Relaxed crystal structures

Tl3Te4 (I-43d), relaxed in r2SCAN+rVV10:
{"group": "I-43d", "cell": {"a": 9.605}, "sites": [["Tl", "12a", 0.375, 0, 0.25], ["Te", "16c", 0.0494, 0.0494, 0.0494]]}

HgAuTe5 (R3m), relaxed in r2SCAN+rVV10:
{"group": "R3m", "cell": {"a": 4.25, "c": 37.354}, "sites": [["Au", "3a", 0, 0, 0], ["Hg", "3a", 0, 0, 0.1384], ["Te", "3a", 0, 0, 0.7039], ["Te", "3a", 0, 0, 0.4284], ["Te", "3a", 0, 0, 0.8525], ["Te", "3a", 0, 0, 0.5718], ["Te", "3a", 0, 0, 0.2924]]}

BiHg2Te4 (P-3m1), relaxed in r2SCAN+rVV10:
{"group": "P-3m1", "cell": {"a": 4.429, "c": 14.506}, "sites": [["Bi", "1a", 0, 0, 0], ["Te", "2d", "1/3", "2/3", 0.1237], ["Hg", "2d", "1/3", "2/3", 0.3186], ["Te", "2d", "1/3", "2/3", 0.6019]]}

Cu6Pd3Te5 (I4/mmm), relaxed in r2SCAN+rVV10:
{"group": "I4/mmm", "cell": {"a": 4.016, "c": 32.189}, "sites": [["Te", "2a", 0, 0, 0], ["Pd", "2b", 0, 0, 0.5], ["Cu", "8g", 0, 0.5, 0.06], ["Te", "4e", 0, 0, 0.391], ["Te", "4e", 0, 0, 0.192], ["Pd", "4e", 0, 0, 0.3072], ["Cu", "4d", 0, 0.5, 0.25]]}

Cu6Pd3Te5 (I4/mmm), relaxed in vdW-DF-cx:
{"group": "I4/mmm", "cell": {"a": 4.005, "c": 32.211}, "sites": [["Te", "2a", 0, 0, 0], ["Pd", "2b", 0, 0, 0.5], ["Cu", "8g", 0, 0.5, 0.0602], ["Te", "4e", 0, 0, 0.39], ["Te", "4e", 0, 0, 0.1908], ["Pd", "4e", 0, 0, 0.3067], ["Cu", "4d", 0, 0.5, 0.25]]}

Cu5PdIrTe7 (R3m), relaxed in r2SCAN+rVV10:
{"group": "R3m", "cell": {"a": 4.152, "c": 57.696}, "sites": [["Cu", "3a", 0, 0, 0.0241], ["Cu", "3a", 0, 0, 0.0697], ["Pd", "3a", 0, 0, 0.1181], ["Cu", "3a", 0, 0, 0.165], ["Ir", "3a", 0, 0, 0.2123], ["Cu", "3a", 0, 0, 0.2613], ["Cu", "3a", 0, 0, 0.3056], ["Te", "3a", 0, 0, 0.6659], ["Te", "3a", 0, 0, 0.3814], ["Te", "3a", 0, 0, 0.7606], ["Te", "3a", 0, 0, 0.4755], ["Te", "3a", 0, 0, 0.8576], ["Te", "3a", 0, 0, 0.5672], ["Te", "3a", 0, 0, 0.9491]]}

Cu7Pd2Te12 (P-31m), relaxed in r2SCAN+rVV10:
{"group": "P-31m", "cell": {"a": 7.093, "c": 10.658}, "sites": [["Cu", "2c", "1/3", "2/3", 0], ["Cu", "4h", "1/3", "2/3", 0.2564], ["Cu", "1b", 0, 0, 0.5], ["Pd", "2e", 0, 0, 0.2495], ["Te", "6k", 0.3326, 0, 0.1254], ["Te", "6k", 0.6584, 0, 0.382]]}

Cu3Pd2Au4Te12 (P-31m), relaxed in vdW-DF-cx:
{"group": "P-31m", "cell": {"a": 7.324, "c": 10.525}, "sites": [["Cu", "2c", "1/3", "2/3", 0], ["Au", "4h", "1/3", "2/3", 0.2557], ["Cu", "1b", 0, 0, 0.5], ["Pd", "2e", 0, 0, 0.2513], ["Te", "6k", 0.3147, 0, 0.1134], ["Te", "6k", 0.6657, 0, 0.3874]]}

Cu7Ni2Te12 (P-31m), relaxed in r2SCAN+rVV10:
{"group": "P-31m", "cell": {"a": 7.004, "c": 10.608}, "sites": [["Cu", "2c", "1/3", "2/3", 0], ["Cu", "4h", "1/3", "2/3", 0.2532], ["Cu", "1b", 0, 0, 0.5], ["Ni", "2e", 0, 0, 0.252], ["Te", "6k", 0.3177, 0, 0.1255], ["Te", "6k", 0.666, 0, 0.3768]]}

Cu7Ni2Te12 (P-31m), relaxed in r2SCAN+rVV10:
{"group": "P-31m", "cell": {"a": 6.767, "c": 12.318}, "sites": [["Ni", "2c", "1/3", "2/3", 0], ["Cu", "1a", 0, 0, 0], ["Te", "6k", 0.345, 0, 0.1047], ["Te", "6k", 0.6679, 0, 0.3451], ["Cu", "6k", 0.3343, 0, 0.4452]]}

Cu7Ni2Te12 (Pm), relaxed in r2SCAN+rVV10:
{"group": "Pm", "cell": {"a": 6.482, "b": 3.888, "c": 19.936, "beta": 91.02}, "sites": [["Ni", "1a", 0, 0, 0], ["Ni", "1b", 0.4928, 0.5, 0.0002], ["Te", "1a", 0.3398, 0, 0.0671], ["Te", "1b", 0.8372, 0.5, 0.0632], ["Te", "1a", 0.6558, 0, 0.9368], ["Te", "1b", 0.154, 0.5, 0.9337], ["Te", "1b", 0.5945, 0.5, 0.2328], ["Te", "1b", 0.0976, 0.5, 0.2326], ["Cu", "1a", 0.6015, 0, 0.3182], ["Cu", "1a", 0.1008, 0, 0.3179], ["Cu", "1b", 0.3517, 0.5, 0.3414], ["Cu", "1b", 0.8525, 0.5, 0.341], ["Te", "1a", 0.3561, 0, 0.426], ["Te", "1a", 0.8565, 0, 0.4259], ["Te", "1b", 0.6154, 0.5, 0.5957], ["Te", "1b", 0.1156, 0.5, 0.5876], ["Cu", "1a", 0.6184, 0, 0.6795], ["Cu", "1b", 0.3321, 0.5, 0.6952], ["Cu", "1b", 0.9081, 0.5, 0.6944], ["Te", "1a", 0.3657, 0, 0.7799], ["Te", "1a", 0.8871, 0, 0.7789]]}
